Relaxed point defects in BaAu2Zn3 (C2/m)

Each is one defect in a periodic cell, named by the atoms that it adds and removes. Nearby atoms may have rearranged, and its site needn't be the most stable one. Unless it was free, the lattice is the bulk crystal's, which may come from another functional.

One interstitial S atom (Au24Ba12SZn36), relaxed in r2SCAN with the lattice free:
73
Lattice="-15.9672 0 0.2751 11.3863 -6.6946 -7.6511 -22.7725 0 15.3022" pbc="T T T"
Zn 2.379 -4.465 -4.902
Zn 0.805 -6.677 -4.795
Au -8.616 -6.675 -4.557
Zn -7.235 -4.465 -4.634
Au -0.618 -4.465 -4.559
Zn 4.816 -6.646 -4.158
Zn -3.171 -4.465 -3.983
Zn -9.452 -4.465 -3.216
Au 4.017 -4.465 -2.765
Zn 1.089 -4.465 -2.613
Zn 2.697 -6.685 -2.514
Zn -6.869 -6.65 -2.503
Zn 2.697 -2.245 -2.514
Zn -5.263 -4.465 -2.405
Au 0.384 -2.218 -1.363
Au -7.601 -4.465 -1.281
Ba -2.088 -4.465 -0.672
Ba -10.096 -2.192 -0.497
Ba -5.858 -6.682 0.764
Ba -5.858 -2.248 0.764
Ba -13.837 -4.465 0.885
Ba -13.934 -0.124 1
Au -8.383 -4.465 1.435
Au -8.345 0 1.512
Au -16.398 -6.658 1.695
Au -16.398 -2.272 1.695
Zn -9.096 -6.683 2.694
Zn -10.635 -4.465 2.715
Zn -9.096 -2.247 2.694
Zn -18.689 -6.692 2.897
Zn -17.064 -4.465 2.879
Zn -18.689 -2.238 2.897
Zn -17.075 -0.019 2.875
Au -11.931 -2.227 3.002
Au -20.035 -4.465 3.185
Zn -6.666 -4.465 3.494
Zn -14.469 -6.663 3.647
Zn -14.469 -2.267 3.647
Zn -12.781 -4.465 4.275
Zn -12.791 -0.028 4.312
Zn -20.817 -2.188 4.405
Au -7.396 -2.203 4.702
Au -15.328 -0.014 4.925
Au -15.31 -4.465 4.954
Zn -10.215 -6.665 5.074
Zn -10.215 -2.265 5.074
Zn -16.663 -2.233 5.075
Zn -18.178 -4.465 5.17
Zn -8.534 -4.465 5.467
Au -11.052 -4.465 6.262
Au -11.002 -0.018 6.288
Au -18.897 -2.17 6.35
Ba -21.152 -4.465 7.001
Ba -13.516 -2.227 7.029
Ba -21.482 -0.044 7.155
S -23.783 -4.465 8.067
Ba -17.189 -4.465 8.4
Ba -25.321 -2.112 8.651
Au -19.731 -2.235 9.163
Au -27.78 -4.465 9.34
Zn -21.968 -2.253 10.507
Zn -28.461 -2.217 10.526
Au -31.389 -2.255 10.745
Au -23.317 -0.008 10.653
Zn -17.956 -2.284 11.144
Zn -24.177 -2.207 11.963
Zn -32.203 -0.048 12.056
Au -18.782 -0.032 12.353
Au -26.714 -2.222 12.576
Zn -28.049 -0.002 12.726
Zn -29.641 -2.28 12.799
Au -30.283 -0.065 14.002
Ba -24.902 -0.009 14.68
